Relaxed structures: amorphous Pb50Bi15Si10Te25 oxide

A learned potential made each cell by melting and quenching, and DFT then relaxed it at 0 K.

A cell of the glass, with its volume free (Bi6O57Pb20Si4Te10), relaxed in r2SCAN+rVV10:
97
Lattice="12.0938 0 0 0 12.0938 0 0 0 12.0938" pbc="T T T"
O 8.19 6.911 0.013
Pb 11.847 2.413 0.319
O 4.591 10.387 0.532
Pb 4.463 5.457 0.648
Pb 0.75 5.968 0.731
Pb 9.673 8.395 0.872
O 2.672 0.751 1.075
O 10.639 6.256 1.095
Bi 3.363 8.801 1.244
O 1.576 3.831 1.639
O 5.202 7.275 1.595
Pb 9.112 0.777 1.818
O 7.762 11.003 1.844
O 7.819 2.625 1.945
O 10.891 3.559 2.119
Pb 3.533 2.718 2.259
Bi 9.352 4.966 2.253
Pb 5.086 11.662 2.531
O 6.035 4.637 2.608
O 8.088 8.374 2.561
Te 1.546 12.006 2.711
O 0.441 1.507 2.932
O 3.12 10.423 2.902
Si 7.599 9.867 3.009
O 11.262 8.425 3.177
O 0.831 6.136 3.261
O 5.973 9.71 3.3
Te 6.667 3.049 3.459
Bi 0.615 3.697 3.54
Pb 6.266 7.021 3.455
O 2.931 0.914 3.617
O 10.23 5.787 4.095
Pb 10.795 10.632 4.142
O 8.214 1.071 4.265
O 2.859 3.621 4.34
Te 11.64 7.02 4.326
O 8.033 3.916 4.414
O 8.381 10.328 4.372
O 1.177 11.329 4.611
Bi 2.383 9.288 4.75
Te 10.573 1.95 5.234
O 4.3 8.253 5.237
O 5.959 11.867 5.274
O 5.438 3.598 5.461
O 3.725 10.703 5.642
Te 5.465 9.832 5.716
O 0.293 2.113 5.849
Te 3.858 4.535 5.843
Te 7.83 12.084 5.751
O 10.244 0.242 5.902
Pb 2.344 0.85 5.892
O 11.288 9.546 5.952
O 10.017 2.963 6.72
Pb 7.63 3.841 6.749
O 7.414 1.566 6.867
O 1.639 9.258 6.944
O 2.998 3.419 7.116
Si 0.13 9.896 7.209
O 5.318 9.907 7.627
O 0.366 11.484 7.595
O 4.998 5.107 7.654
Pb 5.884 7.205 7.687
Pb 0.035 3.506 7.812
Pb 0.165 6.957 8.468
O 11.58 9.158 8.527
Pb 3.245 9.927 8.5
Pb 5.836 1.006 8.568
Pb 9.081 9.967 8.79
Si 11.97 0.062 9.041
O 12.001 1.684 9.027
O 4.07 7.838 9.008
O 10.139 4.138 9.098
Pb 3.965 3.99 9.191
O 7.357 7.368 9.404
O 7.369 11.647 9.371
O 10.436 11.715 9.375
Bi 9.305 1.928 9.543
O 7.176 2.596 9.506
O 2.571 5.641 9.609
O 1.605 8.057 9.834
Si 2.969 7.154 10.027
O 10.924 6.69 10.179
O 0.894 11.562 10.168
Te 10.13 5.04 10.79
Pb 0.151 9.601 10.97
O 8.622 9.958 11.007
O 5.46 0.655 11.115
O 5.921 5.693 11.076
Te 6.678 7.437 11.155
Te 7.114 11.213 11.242
O 11.893 4.445 11.324
O 9.674 2.831 11.449
Bi 3.258 11.728 11.462
O 3.488 7.281 11.56
O 8.13 0.669 11.74
Pb 6.6 2.595 11.691
O 2.041 9.992 12.089

A cell of the glass, with its volume free (Bi6O57Pb20Si4Te10), relaxed in r2SCAN+rVV10:
97
Lattice="12.0727 0 0 0 12.0727 0 0 0 12.0727" pbc="T T T"
Pb 6.114 1.411 0.022
O 7.243 10.779 0.077
O 4.413 9.68 0.439
Te 6.271 9.327 0.742
Bi 1.037 8.443 0.852
Pb 9.527 8.721 0.879
O 7.761 6.351 1.194
O 5.59 2.989 1.451
O 11.579 9.691 1.535
Pb 2.909 5.73 1.859
O 5.109 6.171 1.876
O 3.701 1.25 2.237
O 1.009 1.539 2.177
O 10.806 3.268 2.2
O 10.633 0.308 2.314
O 6.256 9.955 2.535
Si 4.524 2.644 2.593
O 2.152 11.227 2.602
O 3.368 3.786 2.713
Te 6.746 6.402 2.753
Si 2.276 0.755 2.893
Te 10.395 5.431 2.931
O 0.104 6.035 2.949
Pb 8.045 11.635 2.992
O 1.338 8.645 3.133
Te 11.343 1.782 3.191
O 7.341 4.701 3.305
O 9.606 7.26 3.361
Pb 3.782 9.692 3.366
O 9.496 9.891 3.424
Bi 11.973 10.462 3.46
O 2.839 6.238 3.97
O 5.133 2.443 4.11
O 9.201 1.632 4.335
Si 9.729 8.566 4.358
O 2.203 1.079 4.475
O 10.355 4.928 4.723
Bi 1.084 7.239 4.689
O 4.652 11.262 4.792
O 11.282 8.758 4.863
Pb 3.275 4.258 5.037
Pb 6.818 3.55 5.103
O 7.547 11.493 5.24
O 5.278 5.226 5.473
O 2.398 9.076 5.509
O 8.814 8.384 5.676
Bi 3.837 0.785 5.885
Pb 0.228 3.697 5.886
O 10.399 11.663 5.957
Te 9.284 1.068 6.123
Te 6.262 10.417 6.1
O 10.719 2.26 6.634
Pb 9.207 5.863 6.679
O 3.03 5.828 7.025
O 2.437 11.528 7.003
O 5.556 11.773 7.208
Te 2.285 9.68 7.268
Pb 9.678 9.727 7.326
O 1.6 2.593 7.384
Te 4.909 5.838 7.412
O 11.381 5.009 7.488
O 7.46 10.037 7.67
O 5.068 4.043 7.917
O 3.927 9.048 7.904
Pb 0.143 1.172 8.157
O 9.86 7.359 8.27
O 9.165 4.402 8.735
Si 10.772 4.4 8.89
Bi 3.335 2.403 8.975
Pb 2.055 5.973 9.091
Pb 7.251 3.011 9.218
O 11.461 3.044 9.421
O 4.303 6.297 9.364
Pb 7.264 7.161 9.351
Pb 6.472 11.237 9.434
O 8.978 0.179 9.574
O 2.457 4.036 9.999
Te 10.764 7.412 10.026
O 4.008 10.995 9.975
O 11.163 5.53 10.09
Pb 0.012 10.685 10.074
O 1.872 1.254 10.189
Bi 3.95 8.921 10.265
O 6.07 8.902 10.28
O 6.937 5.08 10.439
O 5.023 2.638 10.507
O 9.056 7.37 10.815
O 11.361 0.613 11.069
O 10.106 10.324 11.202
Te 9.527 0.097 11.338
Pb 4.846 4.793 11.268
O 7.887 2.528 11.37
Pb 0.575 2.688 11.366
O 1.56 10.03 11.492
Pb 3.011 11.848 11.781
Pb 8.665 4.648 11.878
O 11.343 7.487 12.023

A cell of the glass, with its volume free (Bi6O57Pb20Si4Te10), relaxed in r2SCAN+rVV10:
97
Lattice="12.2171 0 0 0 12.2171 0 0 0 12.2171" pbc="T T T"
O 8.827 0.956 0.325
Pb 7.883 7.555 0.258
O 0.726 11.805 0.304
O 3.554 4.445 0.353
O 8.147 5.323 0.361
O 1.693 2.279 0.592
Pb 2.869 10.613 0.745
Te 4.227 7.267 0.8
Pb 1.434 4.503 1.059
O 4.692 9.055 1.136
O 7.319 11.32 1.552
Bi 0.268 0.956 1.786
O 4.32 11.96 1.929
Te 7.751 0.861 2.033
Pb 4.642 4.052 2.23
Te 0.026 8.138 2.341
O 4.763 6.543 2.445
O 1.394 6.864 2.426
O 1.851 9.61 2.46
O 10.825 6.867 2.773
O 9.38 0.584 2.89
O 1.977 0.381 2.99
O 2.527 4.37 3.047
Pb 5.747 10.389 2.997
O 11.818 11.442 3.081
Si 3.612 0.469 3.219
Pb 7.259 6.081 3.231
Pb 9.786 10.623 3.308
O 4.119 1.966 3.454
Pb 11.094 4.562 3.538
O 6.76 0.292 3.866
O 12.163 8.775 4.123
Bi 1.317 10.638 4.214
O 9.127 5.208 4.381
Pb 2.161 6.115 4.414
O 3.86 11.615 4.442
O 6.364 4.828 4.828
O 7.31 7.696 4.852
O 8.108 2.228 5.128
O 12.136 5.784 5.056
Pb 10.358 7.308 5.181
Si 6.97 1.077 5.276
O 2.651 8.836 5.322
Pb 4.081 3.15 5.365
O 9.713 10.809 5.51
Te 5.686 7.834 5.832
O 5.843 9.706 5.829
Pb 12.047 1.484 5.864
O 10.85 3.408 5.945
O 5.615 1.685 5.963
Bi 8.073 4.23 5.958
O 2.845 1.37 6.401
O 7.272 12.145 6.421
Pb 4.442 11.792 6.614
Bi 8.056 10.204 6.653
O 9.945 5.75 7.028
Te 2.191 8.509 7.08
Te 11.432 4.642 7.322
O 6.558 7.443 7.488
O 0.901 2.646 7.559
O 1.842 10.309 7.555
O 11.057 0.72 7.694
O 3.959 8.341 7.678
Si 2.391 2.025 7.817
Pb 8.924 1.378 7.973
Pb 11.169 10.623 7.965
O 3.47 3.246 8.152
O 8.848 11.285 8.49
O 10.617 3.653 8.707
Te 2.824 5.067 8.854
O 2.35 1.006 9.07
O 11.742 7.234 9.057
O 6.131 10.074 9.135
Pb 6.184 3.659 9.309
Te 9.466 7.517 9.294
Bi 5.586 7.99 9.364
O 4.587 5.345 9.451
Pb 11.922 1.864 9.704
O 7.871 5.136 9.691
Pb 2.122 11.081 9.728
O 2.236 6.941 9.842
O 10.007 9.218 9.85
O 12.13 11.441 9.82
O 9.625 1.444 10.16
O 1.964 4.138 10.228
O 7.716 7.962 10.153
Bi 7.765 10.714 10.279
O 7.141 0.591 10.381
Te 0.529 7.12 10.647
O 9.845 6.571 10.916
Si 8.31 1.468 11.1
Te 9.002 4.583 11.097
O 0.737 8.921 11.124
O 7.665 2.998 11.2
Pb 3.303 2.53 11.366
Pb 11.296 10.544 11.681
O 5.755 6.959 11.964

A cell of the glass, with its volume free (Bi6O57Pb20Si4Te10), relaxed in r2SCAN+rVV10:
97
Lattice="12.218 0 0 0 12.218 0 0 0 12.218" pbc="T T T"
Te 2.484 3.167 0.016
O 10.697 1.022 0.185
O 0.568 3.103 0.162
Bi 1.112 9.535 0.21
O 5.78 11.065 0.232
Bi 8.927 2.779 0.528
O 0.548 11.618 0.634
O 6.468 1.645 0.783
O 7.383 4.488 1.1
O 4.637 6.357 1.071
Pb 2.31 6.48 1.096
O 8.688 7.386 1.183
Si 11.445 0.122 1.313
O 10.13 4.39 1.377
Pb 7 11.99 2.031
O 10.382 11.414 2.098
O 11.762 8.987 2.174
Pb 5.679 3.513 2.25
O 2.045 4.644 2.269
Pb 12.047 3.54 2.445
O 12.081 1.107 2.502
Bi 8.682 5.575 2.528
Si 5.025 7.008 2.509
O 5.208 8.662 2.478
O 2.1 9.679 2.498
Pb 2.182 0.128 2.722
O 8.65 1.717 2.678
Pb 9.492 9.274 2.838
O 6.291 6.255 3.157
O 3.661 6.877 3.454
O 5.898 1.259 3.603
Te 0.524 9.333 3.753
O 7.317 3.896 3.915
O 10.271 7.141 3.877
O 4.217 11.393 3.903
Pb 3.226 4.554 4.144
Bi 3.897 9.149 4.117
O 0.78 11.227 4.12
Pb 10.931 0.047 4.307
Te 8.361 2.406 4.416
O 9.937 3.428 4.403
O 2.635 1.768 4.46
O 10.962 9.774 4.593
Te 5.205 0.3 5.065
O 6.648 11.339 5.188
Pb 6.802 6.393 5.408
O 1.458 4.003 5.631
O 5.347 8.19 5.64
O 8.573 8.505 5.64
Te 10.24 7.644 5.685
O 0.037 1.567 5.806
Te 1.756 2.195 6.064
O 9.53 6.005 6.346
Pb 10.899 3.822 6.512
O 4.898 5.355 6.581
Pb 3.562 7.179 6.736
O 9.496 2.003 6.914
Pb 6.765 9.858 6.951
O 5.825 2.891 7.288
O 4.393 10.558 7.25
Bi 9.854 0.048 7.654
Si 5.467 4.403 7.801
O 7.86 11.785 8.115
O 6.882 4.974 8.418
Pb 8.45 6.663 8.493
Pb 7.869 2.689 8.605
O 9.703 4.728 8.737
Pb 4.006 1.816 8.839
O 3.886 7.292 8.846
O 4.38 4.245 9.021
Te 3.793 10.077 8.969
O 12.158 3.532 9.176
Pb 2.474 5.54 9.346
O 10.625 7.893 9.292
Te 0.17 8.526 9.268
O 10.111 0.726 9.583
O 3.403 11.8 9.642
O 5.539 9.978 9.731
Te 11.009 4.704 10.086
O 0.063 10.031 10.38
Pb 7.396 11.381 10.402
O 5.581 1.197 10.466
O 0.962 7.395 10.528
Bi 11.833 1.551 10.601
O 2.476 2.322 10.566
O 10.296 3.176 10.935
O 8.792 6.263 10.878
O 7.303 3.165 10.983
O 8.043 9.014 11.156
Pb 6.231 5.346 11.338
Si 6.03 2.308 11.558
O 2.545 4.968 11.601
Te 9.4 7.852 11.683
O 3.158 9.883 11.785
O 4.913 3.436 11.928
Pb 3.812 12.061 11.901
Pb 5.349 8.933 11.976

A cell of the glass, with its volume free (Bi6O57Pb20Si4Te10), relaxed in r2SCAN+rVV10:
97
Lattice="12.1366 0 0 0 12.1366 0 0 0 12.1366" pbc="T T T"
Pb 9.666 0.193 0.089
Bi 9.556 3.72 0.291
O 3.124 0.884 0.63
Pb 1.14 11.913 0.72
O 8.008 10.696 0.817
O 6.041 1.362 1.29
O 8.185 5.023 1.422
O 2.266 10.133 1.436
O 1.693 3.131 1.543
O 9.133 1.901 1.649
O 2.41 7.425 1.681
O 10.894 4.444 1.769
O 5.338 5.718 1.818
Te 3.289 2.212 1.933
O 11.97 8.816 1.926
Pb 6.533 3.823 2.271
O 10.567 11.684 2.279
Pb 6.064 11.289 2.412
Te 1.567 8.798 2.642
Te 5.541 7.526 2.67
Pb 9.921 9.664 2.839
Pb 12.032 2.907 2.854
Pb 9.437 5.954 2.97
Bi 9.495 0.906 3.511
O 2.747 1.28 3.463
Pb 2.679 5.397 3.475
O 7.156 6.957 3.545
O 7.841 11.775 3.641
O 5.8 9.269 3.797
O 1.066 6.975 4.098
O 4.35 7.071 4.072
O 8.826 4.15 4.422
O 0.596 4.362 4.463
O 5.221 11.837 4.702
O 10.658 10.378 4.878
Pb 4.092 9.844 5.109
Te 11.955 5.973 5.178
Pb 5.554 5.115 5.297
Pb 7.619 8.377 5.375
Bi 4.157 1.462 5.512
O 3.405 4.578 5.488
O 9.984 7.876 5.725
O 6.828 3.027 6.138
Si 10.572 9.323 6.128
Bi 0.822 11.242 6.123
Pb 7.054 11.658 6.064
Te 8.709 3.898 6.279
O 2.924 0.051 6.428
O 9.363 2.119 6.405
Te 11.601 2.429 6.531
O 10.806 4.284 6.574
O 0.006 9.229 6.645
O 0.823 6.138 6.727
O 5.62 9.767 6.748
O 7.103 6.711 6.788
O 11.439 0.359 6.919
O 5.608 0.75 7.303
O 9.646 9.968 7.345
O 1.101 2.729 7.453
Pb 2.673 4.55 7.588
O 3.949 2.635 7.688
O 5.366 5.013 7.697
Bi 5.974 2.765 8.113
Si 6.15 6.395 8.084
O 5.032 7.6 8.183
Pb 1.277 8.007 8.213
O 1.44 11.017 8.213
Si 5.413 9.203 8.282
Pb 9.723 12.125 8.427
O 10.907 2.371 8.517
Pb 3.541 0.093 8.646
Pb 8.955 8.405 8.895
O 6.857 9.362 9.017
O 4.207 9.976 9.034
O 11.638 6.918 9.256
Te 10.792 5.259 9.375
O 7.02 6.214 9.433
O 11.901 9.551 9.632
Si 0.59 10.937 9.622
O 11.7 0.08 9.757
Te 0.198 2.242 9.823
O 0.251 4.29 9.795
O 8.961 10.153 10.454
O 1.695 11.035 10.819
O 1.779 7.826 10.93
O 7.744 1.223 11.062
O 10.242 5.6 11.126
O 11.237 2.295 11.322
O 4.519 7.021 11.272
Te 7.283 10.028 11.315
Pb 11.727 8.116 11.406
Pb 3.47 9.311 11.364
Te 6.045 1.753 11.609
Bi 6.454 6.234 11.571
O 7.431 8.217 11.797
O 6.279 3.597 11.947
Pb 2.67 6.027 11.939

A cell of the glass, with its volume free (Bi6O57Pb20Si4Te10), relaxed in r2SCAN+rVV10:
97
Lattice="12.281 0 0 0 12.281 0 0 0 12.281" pbc="T T T"
Bi 6.275 7.414 0.145
O 5.457 2.162 0.209
O 11.687 6.009 0.159
O 8.595 6.616 0.327
O 9.142 11.231 0.463
O 11.558 0.104 0.64
Si 9.895 0.371 0.635
O 1.352 10.531 0.659
O 4.128 7.657 0.944
O 1.973 5.217 0.972
O 6.358 9.483 0.97
O 9.218 4.269 1.25
Pb 7.676 2.486 1.446
Te 0.341 5.737 1.739
O 9.638 1.005 2.122
O 6.407 6.597 2.132
O 0.888 7.483 2.154
Pb 4.366 9.597 2.328
Pb 4.137 5.919 2.444
O 10.519 8.656 2.811
Pb 4.08 1.591 2.934
Pb 8.364 5.73 2.869
Pb 0.304 9.446 3.129
Te 8.79 9.209 3.315
O 7.233 3.79 3.368
Bi 10.969 0.419 3.768
O 2.078 1.417 3.83
O 3.731 7.753 3.785
O 9.098 10.996 3.755
O 11.141 2.628 3.997
O 5.959 9.768 4.02
Pb 7.332 0.501 4.075
O 4.738 12.252 4.302
O 4.64 3.321 4.459
Bi 0.793 3.05 4.649
O 8.797 8.678 5.123
O 9.411 0.806 5.152
Te 6.305 3.891 5.166
O 1.754 6.15 5.16
Pb 6.487 7.453 5.346
O 11.418 10.849 5.285
O 0.435 8.599 5.375
Pb 11.797 6.5 5.577
Te 2.945 7.54 5.628
Te 5.31 10.637 5.586
O 7.089 2.267 5.673
Bi 2.35 0.229 5.803
Pb 9.569 2.925 5.82
O 0.497 1.342 5.93
O 6.894 11.594 5.946
O 4.288 6.225 6.005
Si 0.058 9.946 6.3
Pb 9.35 10.788 6.38
Bi 3.279 4.102 6.5
O 0.073 3.824 6.722
O 5.886 9.099 6.651
O 1.409 10.676 6.772
O 3.203 1.838 7.039
O 5.314 3.777 7.043
O 7.121 6.4 7.316
O 11.335 9.516 7.51
O 10.459 1.922 7.646
O 11.722 6.526 7.715
O 2.302 7.335 7.773
Pb 5.183 1.444 7.97
Te 12.197 2.456 8.038
O 3.069 4.799 8.539
Pb 10.015 5.371 8.721
Te 6.168 5.717 8.754
Si 3.064 6.41 8.84
O 4.666 6.925 8.901
Pb 0.001 8.141 9.015
Pb 8.176 8.536 9.003
Te 4.298 9.859 9.137
O 4.119 11.754 9.118
O 11.673 3.71 9.418
O 10.155 7.411 9.826
O 6.025 9.79 9.871
O 7.232 6.678 9.952
O 4.248 2.169 10.071
O 2.415 6.473 10.328
O 3.355 9.715 10.754
O 9.48 4.57 10.931
Te 5.684 3.24 10.992
Pb 2.32 4.252 10.953
O 8.247 9.073 11.195
Pb 3.814 0.26 11.316
O 1.53 0.62 11.292
O 4.506 4.654 11.353
Pb 11.092 3.223 11.691
Te 0.409 11.461 11.67
O 9.521 1.503 11.821
Bi 7.226 10.761 11.787
Pb 2.205 8.096 12.03
Pb 10.259 8.062 11.982
O 7.049 4.482 12.177
Si 8.591 5.025 12.193
